Relaxed structures: P63mc CdSe(10-10) on Pm-3m BaZrO3(100)

3 cells of CdSe(10-10) on 5 of BaZrO3(100), with [1-210] along [010]; the film is strained by −0.8% and −3.1% in the plane and +2.2% along its normal. The learned potential PET-MAD placed the film on the substrate, for up to three pairs of terminations. DFT then relaxed up to 6 Å on each side of the interface, with the rest of the substrate held and the rest of the film rigid, and the same atoms of each slab alone.

The strained slab of P63mc CdSe(10-10) alone (36 Cd and 36 Se atoms), relaxed in r2SCAN+rVV10:
72
Lattice="4.1947 0 0 0 20.9735 0 0 0 34.56" pbc="T T F"
Se 2.13 2.008 6.814
Se 2.129 8.999 6.815
Se 2.129 15.99 6.815
Cd 2.127 6.655 7.718
Cd 2.127 13.647 7.719
Cd 2.127 20.638 7.719
Cd 0.033 2.626 8.246
Cd 0.032 9.617 8.247
Cd 0.032 16.608 8.247
Se 0.03 5.319 8.445
Se 0.029 12.311 8.445
Se 0.029 19.302 8.446
Se 0.027 1.822 10.809
Se 0.027 8.814 10.81
Se 0.027 15.804 10.81
Cd 0.029 6.184 10.948
Cd 0.029 13.176 10.948
Cd 0.029 20.167 10.948
Cd 2.125 2.627 12.187
Se 2.126 5.262 12.213
Cd 2.125 9.618 12.187
Se 2.126 12.253 12.213
Cd 2.125 16.61 12.187
Se 2.126 19.244 12.213
Se 2.126 1.766 14.683
Cd 2.126 6.122 14.71
Se 2.126 8.757 14.683
Cd 2.126 13.113 14.71
Se 2.126 15.748 14.683
Cd 2.126 20.104 14.71
Cd 0.027 2.627 16.018
Se 0.028 5.262 16.044
Cd 0.027 9.618 16.018
Se 0.028 12.253 16.044
Cd 0.027 16.61 16.018
Se 0.028 19.244 16.044
Se 0.028 1.766 18.514
Cd 0.028 6.122 18.541
Se 0.028 8.757 18.514
Cd 0.028 13.113 18.541
Se 0.028 15.748 18.514
Cd 0.028 20.104 18.541
Cd 2.125 2.627 19.849
Cd 2.125 9.618 19.849
Cd 2.125 16.61 19.849
Se 2.126 5.262 19.875
Se 2.126 12.253 19.875
Se 2.126 19.244 19.875
Se 2.126 1.766 22.345
Se 2.126 8.757 22.345
Se 2.126 15.748 22.345
Cd 2.126 6.122 22.372
Cd 2.126 13.113 22.372
Cd 2.126 20.104 22.372
Cd 0.029 2.687 23.612
Cd 0.029 9.678 23.612
Cd 0.029 16.669 23.612
Se 0.028 5.317 23.749
Se 0.028 12.309 23.749
Se 0.028 19.3 23.749
Se 0.029 1.823 26.117
Se 0.029 8.815 26.117
Se 0.029 15.806 26.117
Cd 0.032 6.119 26.312
Cd 0.032 13.111 26.312
Cd 0.032 20.102 26.312
Cd 2.127 3.159 26.842
Cd 2.127 10.15 26.842
Cd 2.127 17.142 26.842
Se 2.129 5.502 27.745
Se 2.129 12.493 27.745
Se 2.129 19.484 27.745

The interface (25 Ba, 36 Cd, 75 O, 36 Se and 25 Zr atoms), relaxed in r2SCAN+rVV10:
197
Lattice="4.1947 0 0 0 20.9735 0 0 0 56" pbc="T T F"
O 2.089 2.092 7.013
O 2.089 6.287 7.013
O 2.089 10.481 7.013
O 2.089 14.676 7.013
O 2.089 18.871 7.013
Ba 0.007 0.002 7.162
Ba 0.007 4.197 7.162
Ba 0.007 8.392 7.162
Ba 0.007 12.586 7.162
Ba 0.007 16.781 7.162
Zr 2.098 2.097 9.054
O 4.193 2.091 9.08
O 2.095 4.192 9.08
Zr 2.098 6.291 9.054
O 4.193 6.285 9.08
O 2.095 8.387 9.08
Zr 2.098 10.486 9.054
O 4.193 10.48 9.08
O 2.095 12.582 9.08
Zr 2.098 14.681 9.054
O 4.193 14.675 9.08
O 2.095 16.776 9.08
Zr 2.098 18.876 9.054
O 4.193 18.869 9.08
O 2.095 20.971 9.08
Ba 0 -0.001 11.227
O 2.097 2.096 11.205
Ba 0 4.194 11.227
O 2.097 6.29 11.205
Ba 0 8.389 11.227
O 2.097 10.485 11.205
Ba 0 12.583 11.227
O 2.097 14.68 11.205
Ba 0 16.778 11.227
O 2.097 18.875 11.205
O 2.097 0 13.294
O 0 2.097 13.294
Zr 2.097 2.097 13.294
O 2.097 4.195 13.294
O 0 6.292 13.294
Zr 2.097 6.292 13.294
O 2.097 8.389 13.294
O 0 10.487 13.294
Zr 2.097 10.487 13.294
O 2.097 12.584 13.294
O 0 14.681 13.294
Zr 2.097 14.681 13.294
O 2.097 16.779 13.294
O 0 18.876 13.294
Zr 2.097 18.876 13.294
Ba 0 0 15.391
O 2.097 2.097 15.391
Ba 0 4.195 15.391
O 2.097 6.292 15.391
Ba 0 8.389 15.391
O 2.097 10.487 15.391
Ba 0 12.584 15.391
O 2.097 14.681 15.391
Ba 0 16.779 15.391
O 2.097 18.876 15.391
O 2.097 0 17.489
O 0 2.097 17.489
Zr 2.097 2.097 17.489
O 2.097 4.195 17.489
O 0 6.292 17.489
Zr 2.097 6.292 17.489
O 2.097 8.389 17.489
O 0 10.487 17.489
Zr 2.097 10.487 17.489
O 2.097 12.584 17.489
O 0 14.681 17.489
Zr 2.097 14.681 17.489
O 2.097 16.779 17.489
O 0 18.876 17.489
Zr 2.097 18.876 17.489
Ba 0 0 19.586
O 2.097 2.097 19.586
Ba 0 4.195 19.586
O 2.097 6.292 19.586
Ba 0 8.389 19.586
O 2.097 10.487 19.586
Ba 0 12.584 19.586
O 2.097 14.681 19.586
Ba 0 16.779 19.586
O 2.097 18.876 19.586
O 2.097 0.005 21.593
O 2.098 12.579 21.594
O 0.005 14.698 21.65
O 0.002 2.12 21.679
Zr 2.094 2.079 21.675
O 2.089 4.193 21.687
Zr 2.08 6.292 21.664
O 4.175 6.29 21.681
O 2.089 8.388 21.71
O 0.003 10.459 21.679
Zr 2.097 10.511 21.681
Zr 2.099 14.663 21.674
O 2.095 16.787 21.725
Zr 2.091 18.893 21.657
O 4.189 18.872 21.663
Ba 4.18 16.762 23.739
O 2.137 1.99 23.782
Ba 4.161 4.112 23.777
O 2.018 6.244 23.806
Ba 4.164 8.461 23.788
O 2.136 10.63 23.8
O 2.132 14.502 23.766
O 2.079 19.098 23.776
Ba 4.177 0.028 23.866
Ba 0.003 12.596 23.89
O 2.083 16.803 25.395
O 2.046 8.361 25.549
O 0.048 2.092 25.639
O 2.055 4.219 25.664
O 0.047 10.492 25.703
O 0.042 14.687 25.676
Zr 2.058 18.825 25.733
Zr 2.078 2.153 25.847
Zr 1.99 6.285 25.77
Zr 2.099 10.435 25.84
Zr 2.078 14.791 25.791
O 4.178 18.839 25.774
O 2.165 20.936 26.108
O 4.077 6.374 26.199
O 2.193 12.599 26.185
Cd 2.82 12.996 28.29
Cd 2.844 20.752 28.311
Cd 3.74 7.051 28.396
Se 2.537 15.721 28.43
Se 2.592 9.374 28.489
Se 2.718 2.346 28.564
Se 0.69 19.526 29.437
Cd 0.441 16.825 29.485
Se 1.434 5.791 29.583
Cd 0.623 3.247 29.79
Se 0.678 12.596 29.78
Cd 0.483 10.034 29.94
Cd 0.634 20.403 32.006
Cd 0.639 6.406 32.074
Se 0.616 16.236 32.088
Se 0.621 2.118 32.16
Cd 0.627 13.633 32.21
Se 0.618 9.025 32.292
Cd 2.729 3.036 33.447
Cd 2.729 10.027 33.447
Cd 2.729 17.018 33.447
Se 2.73 5.671 33.472
Se 2.73 12.662 33.472
Se 2.73 19.653 33.472
Se 2.73 2.175 35.943
Se 2.73 9.166 35.943
Se 2.73 16.157 35.943
Cd 2.73 6.531 35.97
Cd 2.73 13.522 35.97
Cd 2.73 20.513 35.97
Cd 0.631 3.036 37.278
Se 0.632 5.671 37.303
Cd 0.631 10.027 37.278
Se 0.632 12.662 37.303
Cd 0.631 17.018 37.278
Se 0.632 19.653 37.303
Se 0.632 2.175 39.774
Cd 0.632 6.531 39.801
Se 0.632 9.166 39.774
Cd 0.632 13.522 39.801
Se 0.632 16.157 39.774
Cd 0.632 20.513 39.801
Cd 2.729 3.036 41.108
Se 2.73 5.671 41.134
Cd 2.729 10.027 41.108
Se 2.73 12.662 41.134
Cd 2.729 17.018 41.108
Se 2.73 19.653 41.134
Se 2.73 2.175 43.605
Cd 2.73 6.531 43.632
Se 2.73 9.166 43.605
Cd 2.73 13.522 43.632
Se 2.73 16.157 43.605
Cd 2.73 20.513 43.632
Cd 0.633 3.095 44.872
Cd 0.633 10.087 44.872
Cd 0.633 17.078 44.872
Se 0.632 5.726 45.008
Se 0.632 12.717 45.008
Se 0.632 19.709 45.008
Se 0.633 2.232 47.377
Se 0.633 9.224 47.377
Se 0.633 16.215 47.377
Cd 0.636 6.528 47.571
Cd 0.636 13.519 47.571
Cd 0.636 20.511 47.571
Cd 2.731 3.568 48.102
Cd 2.731 10.559 48.102
Cd 2.731 17.55 48.102
Se 2.733 5.91 49.005
Se 2.733 12.902 49.005
Se 2.733 19.893 49.005
